Relaxed structures from a DFT study of GeCl4 adsorbed on bare cubic TaN(100), distorted

They can include metastable forms and reference structures, such as a clean host or a free molecule. Learned potentials proposed many of the starting structures, and made any amorphous part.

A slab (4 Cl, 1 Ge, 48 N and 48 Ta atoms), relaxed in r2SCAN+rVV10 with the first 32 atoms held:
101
Lattice="12.4087 0 0 0 12.4087 0 0 0 26" pbc="T T F"
N 0 0 5
N 3.102 0 5
N 6.204 0 5
N 9.306 0 5
Ta 1.551 1.551 5
Ta 4.653 1.551 5
Ta 7.755 1.551 5
Ta 10.858 1.551 5
N 0 3.102 5
N 3.102 3.102 5
N 6.204 3.102 5
N 9.306 3.102 5
Ta 1.551 4.653 5
Ta 4.653 4.653 5
Ta 7.755 4.653 5
Ta 10.858 4.653 5
N 0 6.204 5
N 3.102 6.204 5
N 6.204 6.204 5
N 9.306 6.204 5
Ta 1.551 7.755 5
Ta 4.653 7.755 5
Ta 7.755 7.755 5
Ta 10.858 7.755 5
N 0 9.306 5
N 3.102 9.306 5
N 6.204 9.306 5
N 9.306 9.306 5
Ta 1.551 10.858 5
Ta 4.653 10.858 5
Ta 7.755 10.858 5
Ta 10.858 10.858 5
Ta 9.165 -0.001 7.131
N 4.619 1.366 7.12
N 10.872 1.377 7.143
N 1.597 1.743 7.098
N 7.75 1.684 7.148
Ta 3.331 3.102 7.143
Ta 9.443 3.082 7.102
N 1.592 4.467 7.094
N 7.771 4.484 7.131
N 4.615 4.838 7.104
N 10.858 4.811 7.147
Ta 9.183 6.204 7.111
N 4.615 7.568 7.103
N 10.857 7.596 7.146
N 1.593 7.941 7.095
N 7.772 7.924 7.132
Ta 3.332 9.304 7.144
Ta 9.443 9.327 7.101
N 1.597 10.666 7.097
N 7.75 10.723 7.149
N 4.617 11.04 7.12
N 10.872 11.031 7.143
Ta 0.167 0 7.204
Ta 2.909 0 7.159
Ta 6.052 3.076 7.184
Ta 12.324 3.098 7.238
Ta 0.16 6.204 7.2
Ta 2.892 6.203 7.164
Ta 6.299 6.204 7.231
Ta 6.051 9.331 7.183
Ta 12.325 9.31 7.237
Ta 6.268 12.407 7.319
Ta 1.439 1.615 9.218
Ta 10.986 1.66 9.237
Ta 10.985 4.54 9.235
Ta 1.438 4.588 9.212
Ta 4.782 4.765 9.221
Ta 7.633 4.78 9.235
Ta 4.782 7.645 9.221
Ta 7.635 7.629 9.235
Ta 1.437 7.819 9.213
Ta 10.985 7.868 9.234
Ta 10.986 10.749 9.236
Ta 1.44 10.792 9.218
N 3.057 0 9.328
N 9.347 0 9.305
N 3.12 3.121 9.27
N 9.329 3.118 9.288
N 3.12 9.287 9.271
N 9.329 9.29 9.288
Ta 7.661 1.445 9.385
Ta 4.775 1.457 9.378
N 6.237 3.133 9.439
N 3.067 6.205 9.383
N 9.307 6.204 9.354
N 6.237 9.276 9.436
Ta 4.774 10.951 9.378
Ta 7.662 10.963 9.386
N 12.369 6.203 9.55
N 12.379 0 9.556
N 0.041 3.106 9.88
N 6.202 6.205 9.947
N 0.041 9.302 9.879
N 6.215 0 10.278
Cl 4.367 1.834 11.794
Cl 8.095 1.803 11.8
Cl 4.369 10.573 11.795
Cl 8.095 10.606 11.801
Ge 6.22 0 12.264

A slab (4 Cl, 1 Ge, 48 N and 48 Ta atoms), relaxed in r2SCAN+rVV10 with the first 32 atoms held:
101
Lattice="12.4087 0 0 0 12.4087 0 0 0 26" pbc="T T F"
N 0 0 5
N 3.102 0 5
N 6.204 0 5
N 9.306 0 5
Ta 1.551 1.551 5
Ta 4.653 1.551 5
Ta 7.755 1.551 5
Ta 10.858 1.551 5
N 0 3.102 5
N 3.102 3.102 5
N 6.204 3.102 5
N 9.306 3.102 5
Ta 1.551 4.653 5
Ta 4.653 4.653 5
Ta 7.755 4.653 5
Ta 10.858 4.653 5
N 0 6.204 5
N 3.102 6.204 5
N 6.204 6.204 5
N 9.306 6.204 5
Ta 1.551 7.755 5
Ta 4.653 7.755 5
Ta 7.755 7.755 5
Ta 10.858 7.755 5
N 0 9.306 5
N 3.102 9.306 5
N 6.204 9.306 5
N 9.306 9.306 5
Ta 1.551 10.858 5
Ta 4.653 10.858 5
Ta 7.755 10.858 5
Ta 10.858 10.858 5
Ta 0.299 -0.001 7.124
Ta 6.432 0 7.13
N 4.777 1.387 7.106
N 10.992 1.362 7.092
N 7.722 1.759 7.128
Ta 12.235 3.144 7.15
N 1.574 4.439 7.112
N 7.808 4.439 7.119
N 4.505 4.823 7.09
N 10.729 4.83 7.096
N 4.506 7.583 7.09
N 10.727 7.578 7.096
N 1.574 7.969 7.112
N 7.81 7.967 7.119
N 7.721 10.649 7.127
N 4.779 11.019 7.107
N 10.992 11.046 7.091
Ta 9.28 0 7.178
N 1.528 1.744 7.16
Ta 3.256 3.023 7.18
Ta 9.474 3.057 7.169
Ta 6.044 3.166 7.161
Ta 0.03 6.204 7.176
Ta 2.847 6.204 7.15
Ta 6.216 6.204 7.161
Ta 9.056 6.203 7.164
Ta 6.043 9.24 7.16
Ta 12.235 9.262 7.151
Ta 3.256 9.382 7.179
Ta 9.473 9.352 7.169
N 1.529 10.663 7.16
Ta 3.102 12.407 7.26
Ta 7.915 1.442 9.223
Ta 10.748 1.461 9.202
Ta 1.422 4.757 9.212
Ta 4.779 4.763 9.211
Ta 7.633 4.759 9.216
Ta 10.961 4.761 9.205
Ta 1.422 7.649 9.211
Ta 4.777 7.644 9.21
Ta 7.633 7.647 9.216
Ta 10.962 7.648 9.204
Ta 10.747 10.947 9.202
Ta 7.915 10.966 9.223
N 0.018 0 9.323
N 6.242 3.064 9.308
N 12.395 3.067 9.313
N 3.09 3.193 9.339
N 3.09 9.216 9.338
N 6.24 9.343 9.305
N 12.395 9.341 9.312
Ta 1.687 1.464 9.366
Ta 4.571 1.469 9.358
N 9.296 3.158 9.398
N 3.062 6.204 9.418
N 9.276 6.203 9.448
N 9.296 9.249 9.398
Ta 1.687 10.946 9.366
Ta 4.57 10.939 9.358
N 6.274 12.407 9.357
N 9.35 -0.001 9.936
N 6.2 6.204 9.941
N 12.388 6.204 9.915
N 3.124 0.001 10.236
Cl 1.286 1.832 11.785
Cl 4.934 1.851 11.781
Cl 1.284 10.576 11.785
Cl 4.934 10.554 11.781
Ge 3.125 0 12.234

A slab (4 Cl, 1 Ge, 48 N and 48 Ta atoms), relaxed in r2SCAN+rVV10 with the first 32 atoms held:
101
Lattice="12.4087 0 0 0 12.4087 0 0 0 26" pbc="T T F"
N 0 0 5
N 3.102 0 5
N 6.204 0 5
N 9.306 0 5
Ta 1.551 1.551 5
Ta 4.653 1.551 5
Ta 7.755 1.551 5
Ta 10.858 1.551 5
N 0 3.102 5
N 3.102 3.102 5
N 6.204 3.102 5
N 9.306 3.102 5
Ta 1.551 4.653 5
Ta 4.653 4.653 5
Ta 7.755 4.653 5
Ta 10.858 4.653 5
N 0 6.204 5
N 3.102 6.204 5
N 6.204 6.204 5
N 9.306 6.204 5
Ta 1.551 7.755 5
Ta 4.653 7.755 5
Ta 7.755 7.755 5
Ta 10.858 7.755 5
N 0 9.306 5
N 3.102 9.306 5
N 6.204 9.306 5
N 9.306 9.306 5
Ta 1.551 10.858 5
Ta 4.653 10.858 5
Ta 7.755 10.858 5
Ta 10.858 10.858 5
N 7.743 10.698 7.037
N 4.653 1.341 7.106
N 10.873 1.368 7.12
N 1.59 1.706 7.117
N 7.754 1.71 7.119
Ta 3.299 3.082 7.126
Ta 9.467 3.08 7.118
N 1.593 4.461 7.108
N 7.762 4.464 7.134
N 4.636 4.836 7.121
N 10.846 4.812 7.147
Ta 2.901 6.195 7.133
Ta 9.135 6.195 7.115
N 4.628 7.555 7.129
N 10.835 7.579 7.123
N 1.573 7.938 7.113
N 7.768 7.917 7.123
Ta 3.313 9.314 7.133
Ta 9.46 9.322 7.12
N 1.569 10.644 7.105
N 4.66 11.041 7.109
N 10.861 11.023 7.121
Ta 2.922 12.376 7.139
Ta 9.145 12.405 7.126
Ta 12.324 3.096 7.233
Ta 0.131 6.198 7.213
Ta 6.07 9.312 7.23
Ta 0.14 12.381 7.231
Ta 6.074 3.081 7.251
Ta 6.342 6.214 7.282
Ta 12.281 9.311 7.273
Ta 6.345 12.387 7.308
Ta 1.446 1.632 9.228
Ta 4.721 1.592 9.209
Ta 10.971 1.659 9.225
Ta 1.443 4.608 9.218
Ta 4.711 4.625 9.213
Ta 10.978 4.568 9.242
Ta 7.67 4.74 9.224
Ta 1.465 7.735 9.204
Ta 4.754 7.768 9.212
Ta 10.951 7.846 9.215
Ta 1.47 10.877 9.205
N 3.065 0.026 9.331
N 9.361 0.019 9.27
Ta 7.689 1.479 9.345
N 9.325 3.123 9.347
N 9.341 6.177 9.311
N 3.105 9.268 9.321
N 9.305 9.291 9.285
Ta 10.948 10.795 9.339
Ta 7.705 10.929 9.323
N 3.118 3.111 9.429
N 3.066 6.195 9.368
Ta 7.673 7.66 9.387
Ta 4.724 10.844 9.373
N 12.403 0.038 9.549
N 6.269 9.301 9.474
N 6.126 0.017 9.569
N 6.237 3.124 9.592
N 12.371 6.2 9.6
N 6.095 6.158 9.657
N 0.093 9.286 9.68
N 0.024 3.111 9.871
Cl 7.986 1.314 11.809
Cl 7.918 7.726 11.769
Cl 4.529 10.749 11.758
Cl 10.552 10.88 11.8
Ge 8.023 11.14 12.039

The free adsorbate (4 Cl and 1 Ge atoms), relaxed in r2SCAN+rVV10:
5
pbc="F F F"
Ge 0 0 0
Cl 1.541 1.541 0.002
Cl -1.542 1.54 -0.003
Cl 1.542 -1.54 0.003
Cl -1.541 -1.541 -0.003

A slab (4 Cl, 1 Ge, 48 N and 48 Ta atoms), relaxed in rev-vdW-DF2 with the first 32 atoms held:
101
Lattice="12.4534 0 0 0 12.4534 0 0 0 26.0936" pbc="T T F"
N 0 0 5.018
N 3.113 0 5.018
N 6.226 0 5.018
N 9.339 0 5.018
Ta 1.557 1.557 5.018
Ta 4.67 1.557 5.018
Ta 7.783 1.557 5.018
Ta 10.897 1.557 5.018
N 0 3.113 5.018
N 3.113 3.113 5.018
N 6.226 3.113 5.018
N 9.339 3.113 5.018
Ta 1.557 4.67 5.018
Ta 4.67 4.67 5.018
Ta 7.783 4.67 5.018
Ta 10.897 4.67 5.018
N 0 6.226 5.018
N 3.113 6.226 5.018
N 6.226 6.226 5.018
N 9.339 6.226 5.018
Ta 1.557 7.783 5.018
Ta 4.67 7.783 5.018
Ta 7.783 7.783 5.018
Ta 10.897 7.783 5.018
N 0 9.339 5.018
N 3.113 9.339 5.018
N 6.226 9.339 5.018
N 9.339 9.339 5.018
Ta 1.557 10.897 5.018
Ta 4.67 10.897 5.018
Ta 7.783 10.897 5.018
Ta 10.897 10.897 5.018
N 4.642 1.387 7.141
N 1.584 1.74 7.146
Ta 9.486 3.11 7.146
N 4.663 4.836 7.143
N 4.665 7.616 7.142
Ta 9.486 9.343 7.146
N 1.584 10.712 7.146
N 4.642 11.066 7.141
Ta 0.131 -0.001 7.248
Ta 2.959 -0.001 7.185
Ta 9.164 0 7.175
N 10.889 1.384 7.157
N 7.792 1.706 7.172
Ta 3.313 3.117 7.166
Ta 6.101 3.077 7.227
N 1.581 4.494 7.15
N 7.796 4.502 7.159
N 10.898 4.835 7.162
Ta 0.135 6.226 7.249
Ta 2.958 6.227 7.186
Ta 9.211 6.226 7.157
N 10.899 7.618 7.161
N 1.581 7.96 7.15
N 7.795 7.951 7.159
Ta 3.313 9.336 7.165
Ta 6.101 9.376 7.228
N 7.793 10.747 7.172
N 10.888 11.068 7.157
Ta 6.289 0 7.303
Ta 12.351 3.113 7.256
Ta 6.335 6.226 7.26
Ta 12.351 9.34 7.255
Ta 1.466 1.531 9.259
Ta 10.992 1.615 9.254
N 3.126 3.13 9.307
N 9.362 3.132 9.332
Ta 10.997 4.628 9.26
Ta 1.477 4.701 9.264
Ta 4.766 4.755 9.261
Ta 7.687 4.777 9.273
Ta 4.765 7.698 9.26
Ta 7.687 7.676 9.273
Ta 1.476 7.752 9.264
Ta 10.997 7.826 9.26
N 3.126 9.323 9.307
N 9.362 9.32 9.332
Ta 10.993 10.838 9.255
Ta 1.466 10.922 9.259
N 3.066 0 9.415
N 9.38 -0.001 9.363
Ta 4.764 1.481 9.405
Ta 7.695 1.469 9.411
N 9.354 6.227 9.432
Ta 4.764 10.973 9.405
Ta 7.694 10.984 9.411
N 6.249 3.151 9.485
N 3.085 6.227 9.487
N 6.249 9.302 9.485
N 12.41 -0.001 9.672
N 0.056 3.12 9.697
N 12.422 6.226 9.697
N 0.055 9.333 9.698
N 6.219 6.227 9.873
N 6.231 0 10.263
Cl 4.382 1.849 11.833
Cl 8.12 1.813 11.835
Cl 4.382 10.605 11.833
Cl 8.12 10.641 11.835
Ge 6.234 0 12.291

A slab (4 Cl, 1 Ge, 48 N and 48 Ta atoms), relaxed in vdW-DF2 with the first 32 atoms held:
101
Lattice="12.7711 0 0 0 12.7711 0 0 0 26.7592" pbc="T T F"
N 0 0 5.146
N 3.193 0 5.146
N 6.385 0 5.146
N 9.578 0 5.146
Ta 1.596 1.596 5.146
Ta 4.789 1.596 5.146
Ta 7.981 1.596 5.146
Ta 11.175 1.596 5.146
N 0 3.193 5.146
N 3.193 3.193 5.146
N 6.385 3.193 5.146
N 9.578 3.193 5.146
Ta 1.596 4.789 5.146
Ta 4.789 4.789 5.146
Ta 7.981 4.789 5.146
Ta 11.175 4.789 5.146
N 0 6.385 5.146
N 3.193 6.385 5.146
N 6.385 6.385 5.146
N 9.578 6.385 5.146
Ta 1.596 7.981 5.146
Ta 4.789 7.981 5.146
Ta 7.981 7.981 5.146
Ta 11.175 7.981 5.146
N 0 9.578 5.146
N 3.193 9.578 5.146
N 6.385 9.578 5.146
N 9.578 9.578 5.146
Ta 1.596 11.175 5.146
Ta 4.789 11.175 5.146
Ta 7.981 11.175 5.146
Ta 11.175 11.175 5.146
N 4.76 1.401 7.338
N 1.656 1.788 7.313
Ta 9.706 3.163 7.312
N 1.656 4.602 7.311
N 4.743 4.973 7.323
Ta 9.468 6.385 7.322
N 4.743 7.795 7.322
N 1.656 8.168 7.312
Ta 9.706 9.608 7.312
N 1.656 10.983 7.313
N 4.759 11.368 7.338
Ta 0.188 0 7.412
Ta 2.984 0 7.377
Ta 9.461 -0.001 7.354
N 11.198 1.426 7.383
N 7.978 1.713 7.369
Ta 3.449 3.184 7.359
Ta 6.225 3.164 7.401
N 8.005 4.619 7.363
N 11.169 4.941 7.384
Ta 0.174 6.385 7.412
Ta 2.957 6.384 7.377
N 11.169 7.828 7.383
N 8.005 8.151 7.363
Ta 3.45 9.585 7.36
Ta 6.224 9.605 7.399
N 7.977 11.055 7.37
N 11.199 11.344 7.383
Ta 12.706 3.191 7.482
Ta 6.471 6.385 7.477
Ta 12.707 9.579 7.481
Ta 6.441 12.77 7.578
Ta 1.462 1.697 9.524
N 3.198 3.211 9.516
N 9.641 3.199 9.544
Ta 11.331 4.641 9.55
Ta 1.459 4.683 9.523
Ta 4.947 4.926 9.523
Ta 7.841 4.943 9.543
Ta 4.946 7.846 9.523
Ta 7.842 7.828 9.543
Ta 1.458 8.087 9.524
Ta 11.33 8.13 9.549
N 3.197 9.56 9.517
N 9.64 9.572 9.545
Ta 1.462 11.072 9.523
N 3.174 0 9.567
N 9.596 0 9.563
Ta 11.34 1.732 9.551
N 3.183 6.386 9.6
N 9.543 6.385 9.601
Ta 11.34 11.04 9.55
Ta 4.925 1.492 9.686
Ta 7.88 1.474 9.694
N 6.426 3.225 9.707
N 6.426 9.547 9.703
Ta 4.925 11.279 9.686
Ta 7.881 11.297 9.694
N 12.751 0 9.803
N 12.731 6.385 9.794
N 0.043 3.196 10.262
N 6.387 6.386 10.292
N 0.042 9.574 10.262
N 6.397 0 10.621
Cl 4.478 1.904 12.158
Cl 8.343 1.874 12.166
Cl 4.48 10.865 12.158
Cl 8.344 10.898 12.167
Ge 6.401 0 12.682

A slab (4 Cl, 1 Ge, 48 N and 48 Ta atoms), relaxed in rev-vdW-DF2 with the first 32 atoms held:
101
Lattice="12.4534 0 0 0 12.4534 0 0 0 26.0936" pbc="T T F"
N 0 0 5.018
N 3.113 0 5.018
N 6.226 0 5.018
N 9.339 0 5.018
Ta 1.557 1.557 5.018
Ta 4.67 1.557 5.018
Ta 7.783 1.557 5.018
Ta 10.897 1.557 5.018
N 0 3.113 5.018
N 3.113 3.113 5.018
N 6.226 3.113 5.018
N 9.339 3.113 5.018
Ta 1.557 4.67 5.018
Ta 4.67 4.67 5.018
Ta 7.783 4.67 5.018
Ta 10.897 4.67 5.018
N 0 6.226 5.018
N 3.113 6.226 5.018
N 6.226 6.226 5.018
N 9.339 6.226 5.018
Ta 1.557 7.783 5.018
Ta 4.67 7.783 5.018
Ta 7.783 7.783 5.018
Ta 10.897 7.783 5.018
N 0 9.339 5.018
N 3.113 9.339 5.018
N 6.226 9.339 5.018
N 9.339 9.339 5.018
Ta 1.557 10.897 5.018
Ta 4.67 10.897 5.018
Ta 7.783 10.897 5.018
Ta 10.897 10.897 5.018
N 4.664 1.37 7.142
N 10.895 1.372 7.142
N 7.787 1.721 7.133
N 7.786 7.951 7.14
N 1.56 10.704 7.147
N 7.768 10.73 7.062
N 4.68 11.069 7.127
N 10.894 11.062 7.137
N 1.574 1.708 7.159
Ta 3.275 3.103 7.163
Ta 9.494 3.096 7.17
N 1.569 4.488 7.152
N 7.791 4.487 7.162
N 4.664 4.838 7.161
N 10.877 4.832 7.17
Ta 0.112 6.222 7.248
Ta 2.949 6.214 7.164
Ta 9.162 6.229 7.161
N 4.656 7.601 7.16
N 10.868 7.613 7.152
N 1.57 7.952 7.159
Ta 3.289 9.352 7.173
Ta 9.488 9.356 7.167
Ta 2.96 12.426 7.17
Ta 9.168 12.445 7.17
Ta 6.111 3.094 7.278
Ta 12.341 3.104 7.254
Ta 6.366 6.236 7.281
Ta 12.316 9.345 7.276
Ta 6.1 9.35 7.265
Ta 0.115 12.429 7.267
Ta 6.371 12.441 7.273
N 9.377 0.018 9.33
Ta 1.485 1.571 9.267
Ta 4.728 1.615 9.254
Ta 10.98 1.631 9.254
Ta 4.721 4.632 9.267
Ta 10.987 4.631 9.273
Ta 1.478 4.69 9.259
Ta 7.707 4.71 9.264
Ta 1.481 7.746 9.259
Ta 4.739 7.801 9.255
Ta 10.982 7.825 9.256
N 9.346 9.319 9.344
Ta 1.486 10.934 9.255
Ta 7.747 10.932 9.337
N 3.084 0.026 9.4
Ta 7.729 1.526 9.378
N 9.36 3.138 9.419
N 3.091 6.221 9.442
N 9.364 6.198 9.379
Ta 7.717 7.725 9.413
N 3.095 9.306 9.391
Ta 4.717 10.861 9.405
Ta 10.967 10.866 9.377
N 6.17 0.009 9.518
N 3.114 3.123 9.467
N 6.27 9.332 9.512
N 12.443 0.037 9.612
N 6.241 3.136 9.647
N 6.147 6.191 9.633
N 0.07 9.323 9.648
N 0.038 3.124 9.731
N 12.422 6.224 9.678
Cl 7.947 1.308 11.843
Cl 7.913 7.802 11.813
Cl 4.619 10.827 11.807
Cl 10.614 10.897 11.842
Ge 8.016 11.114 12.072

A slab (4 Cl, 1 Ge, 48 N and 48 Ta atoms), relaxed in vdW-DF2 with the first 32 atoms held:
101
Lattice="12.7711 0 0 0 12.7711 0 0 0 26.7592" pbc="T T F"
N 0 0 5.146
N 3.193 0 5.146
N 6.385 0 5.146
N 9.578 0 5.146
Ta 1.596 1.596 5.146
Ta 4.789 1.596 5.146
Ta 7.981 1.596 5.146
Ta 11.175 1.596 5.146
N 0 3.193 5.146
N 3.193 3.193 5.146
N 6.385 3.193 5.146
N 9.578 3.193 5.146
Ta 1.596 4.789 5.146
Ta 4.789 4.789 5.146
Ta 7.981 4.789 5.146
Ta 11.175 4.789 5.146
N 0 6.385 5.146
N 3.193 6.385 5.146
N 6.385 6.385 5.146
N 9.578 6.385 5.146
Ta 1.596 7.981 5.146
Ta 4.789 7.981 5.146
Ta 7.981 7.981 5.146
Ta 11.175 7.981 5.146
N 0 9.578 5.146
N 3.193 9.578 5.146
N 6.385 9.578 5.146
N 9.578 9.578 5.146
Ta 1.596 11.175 5.146
Ta 4.789 11.175 5.146
Ta 7.981 11.175 5.146
Ta 11.175 11.175 5.146
N 7.852 11.068 7.197
N 4.806 1.362 7.328
N 11.141 1.524 7.332
N 8.027 1.654 7.329
N 1.696 1.787 7.348
Ta 9.629 3.339 7.332
N 1.677 4.62 7.334
N 4.769 4.966 7.334
Ta 9.534 6.245 7.344
N 4.746 7.788 7.342
N 11.145 7.913 7.347
N 8.021 8.04 7.321
N 1.664 8.19 7.314
N 11.319 11.291 7.338
N 4.809 11.364 7.333
Ta 0.21 0.032 7.383
Ta 3.454 3.165 7.354
Ta 6.217 3.152 7.435
N 7.877 4.666 7.382
N 11.29 4.922 7.41
Ta 0.198 6.417 7.413
Ta 2.965 6.401 7.366
Ta 3.45 9.586 7.362
Ta 6.198 9.557 7.395
Ta 9.626 9.742 7.357
N 1.647 11.016 7.351
Ta 9.532 12.596 7.375
Ta 2.998 12.769 7.365
Ta 12.76 3.206 7.512
Ta 12.735 9.601 7.543
Ta 6.461 6.409 7.565
Ta 6.493 12.743 7.627
Ta 4.913 1.61 9.519
Ta 11.349 1.74 9.521
Ta 1.481 8.07 9.542
Ta 11.308 8.126 9.532
N 3.194 12.766 9.543
N 9.676 0.034 9.554
Ta 1.466 1.738 9.557
N 3.236 3.194 9.634
N 9.645 3.194 9.586
Ta 11.354 4.638 9.59
Ta 1.474 4.679 9.556
Ta 4.913 4.87 9.552
Ta 7.864 4.953 9.58
N 3.201 6.383 9.59
N 9.595 6.373 9.583
Ta 4.975 7.849 9.565
N 9.571 9.539 9.575
N 3.194 9.572 9.557
Ta 1.431 11.055 9.56
N 0.022 0.015 9.732
Ta 7.939 1.459 9.684
N 6.433 9.553 9.684
Ta 11.28 11.063 9.705
Ta 4.864 11.231 9.704
Ta 7.944 11.254 9.663
N 6.447 3.207 9.787
N 12.751 6.389 9.793
Ta 7.898 7.859 9.767
N 6.328 0.014 9.958
N 0.078 9.512 10.248
N 0.042 3.195 10.317
N 6.306 6.309 10.263
Cl 4.694 11.046 12.136
Cl 8.195 1.45 12.19
Cl 8.161 8.11 12.19
Cl 10.899 11.246 12.207
Ge 8.223 11.411 12.459
